Relaxed surfaces of AgPdAu (Imm2)

Miller indices refer to the conventional cell with roughly a = 2.8 Å, b = 4.1 Å, c = 8.6 Å. A slab's termination, or an adsorbate's site, needn't be the most stable one. Unless it was free, the lattice is the bulk crystal's, which may come from another functional.

A (110) slab (7 Ag, 7 Au and 7 Pd atoms), relaxed in r2SCAN:
21
Lattice="4.9435 0 0 -2.4677 4.2835 0 0 0 28.4011" pbc="T T F"
Ag 2.413 4.243 7.133
Au 2.421 1.38 7.196
Pd -0.052 2.83 7.253
Ag 0.789 1.415 9.528
Au 3.288 2.848 9.539
Pd 0.81 4.276 9.524
Pd 4.108 1.431 11.865
Ag 1.629 2.865 11.862
Au -0.818 4.281 11.869
Ag 4.93 0.02 14.201
Au 2.483 1.434 14.201
Pd -0.004 2.872 14.201
Pd 3.297 0.028 16.536
Ag 0.817 1.46 16.539
Au -1.631 2.873 16.533
Au 1.66 0.031 18.863
Pd -0.815 1.465 18.877
Ag 1.654 2.911 18.873
Pd 0.008 2.934 21.148
Au 2.499 1.515 21.205
Ag 0.014 0.093 21.268

A (013) slab (7 Ag, 7 Au and 7 Pd atoms), relaxed in r2SCAN with the first 9 atoms held:
21
Lattice="2.8595 0 0 1.4297 7.416 0 0 0 28.4021" pbc="T T F"
Pd 2.859 1.663 11.866
Au 1.43 4.124 11.881
Ag 2.859 6.611 11.86
Au 2.859 0.005 14.212
Ag 1.43 2.492 14.191
Pd 2.859 4.96 14.196
Pd 1.43 0.841 16.526
Au 2.859 3.302 16.542
Ag 1.43 5.789 16.521
Ag 2.86 0.018 7.165
Au 2.86 4.918 7.205
Pd 1.429 2.486 7.277
Au 1.43 0.827 9.542
Pd 1.429 5.789 9.522
Ag 2.859 3.32 9.552
Ag 2.859 1.669 18.841
Pd 1.43 4.135 18.871
Au 2.859 6.591 18.867
Pd 2.859 0.023 21.124
Au 1.429 2.445 21.214
Ag 2.859 4.954 21.213

A (001) slab (4 Ag, 4 Au and 4 Pd atoms), relaxed in r2SCAN with the first 6 atoms held:
12
Lattice="2.8595 0 0 0 4.0375 0 0 0 30.0676" pbc="T T F"
Au 1.43 2.019 11.48
Pd 0 0 12.888
Ag 1.43 2.019 14.308
Au 0 0 15.76
Pd 1.43 2.019 17.168
Ag 0 0 18.588
Au 0 0 7.267
Pd 1.43 2.019 8.566
Ag 0 0 10.038
Au 1.43 2.019 20.038
Pd 0 0 21.481
Ag 1.43 2.019 22.83

A (015) slab (10 Ag, 10 Au and 10 Pd atoms), relaxed in r2SCAN with the first 12 atoms held:
30
Lattice="2.8595 0 0 1.4297 10.9637 0 0 0 29.6125" pbc="T T F"
Au 2.859 8.925 11.928
Pd 1.43 6.516 12.436
Ag 2.859 4.104 12.956
Au 1.43 1.678 13.505
Pd 1.43 10.234 14.013
Ag 2.859 7.821 14.532
Au 1.43 5.395 15.081
Pd 2.859 2.987 15.589
Ag 1.43 0.574 16.108
Au 1.43 9.112 16.657
Pd 2.859 6.704 17.165
Ag 1.43 4.291 17.684
Au 1.43 8.65 7.29
Pd 2.86 6.295 7.803
Ag 1.431 3.902 8.19
Au 2.861 1.49 8.732
Pd 2.86 10.099 9.222
Ag 1.431 7.646 9.852
Au 2.86 5.191 10.359
Pd 1.43 2.785 10.845
Ag 2.859 0.376 11.359
Au 2.859 1.869 18.257
Pd 2.858 10.443 18.766
Ag 1.429 8.023 19.241
Au 2.859 5.571 19.772
Pd 1.429 3.131 20.349
Ag 2.858 0.756 20.923
Au 2.858 9.282 21.405
Pd 1.428 6.91 21.804
Ag 2.858 4.513 22.336
